Relaxed structures from a DFT study of the reaction Ru(chd)(CO)3* → Ru(chd)(CO)2* + CO* on Ru(0001) precovered with 1.3 chd per nm²

They can include metastable forms and reference structures, such as a clean host or a free molecule. Learned potentials proposed many of the starting structures, and made any amorphous part.

A slab (C12H16Ru100), relaxed in rev-vdW-DF2 with the first 50 atoms held:
128
Lattice="13.5531 0 0 -6.7765 11.7373 0 0 0 25" pbc="T T F"
Ru 0 1.565 6
Ru 2.711 1.565 6
Ru 5.421 1.565 6
Ru 8.132 1.565 6
Ru 10.842 1.565 6
Ru -1.355 3.912 6
Ru 1.355 3.912 6
Ru 4.066 3.912 6
Ru 6.777 3.912 6
Ru 9.487 3.912 6
Ru -2.711 6.26 6
Ru 0 6.26 6
Ru 2.711 6.26 6
Ru 5.421 6.26 6
Ru 8.132 6.26 6
Ru -4.066 8.607 6
Ru -1.355 8.607 6
Ru 1.355 8.607 6
Ru 4.066 8.607 6
Ru 6.776 8.607 6
Ru -5.421 10.955 6
Ru -2.711 10.955 6
Ru 0 10.955 6
Ru 2.711 10.955 6
Ru 5.421 10.955 6
Ru 1.355 0.782 8.138
Ru 4.066 0.782 8.138
Ru 6.777 0.782 8.138
Ru 9.487 0.782 8.138
Ru 12.198 0.782 8.138
Ru 0 3.13 8.138
Ru 2.711 3.13 8.138
Ru 5.421 3.13 8.138
Ru 8.132 3.13 8.138
Ru 10.843 3.13 8.138
Ru -1.355 5.477 8.138
Ru 1.355 5.477 8.138
Ru 4.066 5.477 8.138
Ru 6.777 5.477 8.138
Ru 9.487 5.477 8.138
Ru -2.711 7.825 8.138
Ru 0 7.825 8.138
Ru 2.711 7.825 8.138
Ru 5.421 7.825 8.138
Ru 8.132 7.825 8.138
Ru -4.066 10.172 8.138
Ru -1.355 10.172 8.138
Ru 1.355 10.172 8.138
Ru 4.066 10.172 8.138
Ru 6.777 10.172 8.138
Ru -0.002 1.574 10.263
Ru 2.707 1.565 10.276
Ru 5.417 1.567 10.276
Ru 8.131 1.568 10.28
Ru 10.844 1.561 10.275
Ru -1.352 3.913 10.273
Ru 1.353 3.914 10.272
Ru 4.078 3.919 10.287
Ru 6.778 3.912 10.275
Ru 9.484 3.914 10.29
Ru -2.71 6.259 10.27
Ru -0.001 6.256 10.254
Ru 2.712 6.263 10.271
Ru 5.419 6.258 10.273
Ru 8.13 6.261 10.269
Ru -4.062 8.597 10.277
Ru -1.355 8.612 10.264
Ru 1.348 8.605 10.276
Ru 4.064 8.608 10.283
Ru 6.776 8.603 10.29
Ru 5.427 10.948 10.267
Ru -5.422 10.952 10.272
Ru -2.708 10.963 10.256
Ru -0.004 10.955 10.265
Ru 2.719 10.96 10.277
Ru 4.089 0.798 12.33
Ru 6.774 0.804 12.337
Ru 9.455 0.78 12.329
Ru 5.435 3.124 12.346
Ru 8.129 3.13 12.343
Ru 10.826 3.143 12.344
Ru 2.747 3.164 12.33
Ru -1.352 5.451 12.328
Ru 1.37 5.497 12.329
Ru 4.064 5.486 12.344
Ru 6.78 5.479 12.341
Ru 9.465 5.455 12.333
Ru 2.724 7.819 12.338
Ru 5.413 7.826 12.346
Ru 8.101 7.814 12.33
Ru 4.056 10.14 12.334
Ru 6.774 10.126 12.336
Ru -4.065 10.17 12.335
Ru 1.393 10.205 12.324
Ru 1.352 0.808 12.362
Ru 12.167 0.768 12.384
Ru 0.068 3.156 12.383
Ru -2.741 7.811 12.393
Ru -0.002 7.848 12.382
Ru -1.302 10.201 12.375
H -3.838 9.994 14.328
C 0.946 1.226 14.448
H 11.13 2.903 14.387
C 13.339 0.363 14.474
C 0.644 2.686 14.453
C -1.617 7.464 14.495
C -0.464 8.337 14.456
C -0.779 9.794 14.46
C 12.003 0.876 14.567
C -2.959 7.963 14.572
H 1.545 3.272 14.711
H -1.452 6.4 14.718
H 0.112 10.39 14.721
H 6.717 11.029 14.683
H 11.247 0.139 14.862
H -3.71 7.225 14.874
H 1.84 0.865 14.977
H 0.434 7.985 14.983
C 11.764 2.28 15.095
C -3.216 9.375 15.062
C -0.502 3.042 15.406
H -0.689 4.127 15.411
C -1.942 10.149 15.389
H -2.134 11.234 15.38
H -3.894 9.341 15.935
H 11.116 2.226 15.99
H -0.179 2.766 16.431
H -1.639 9.883 16.424
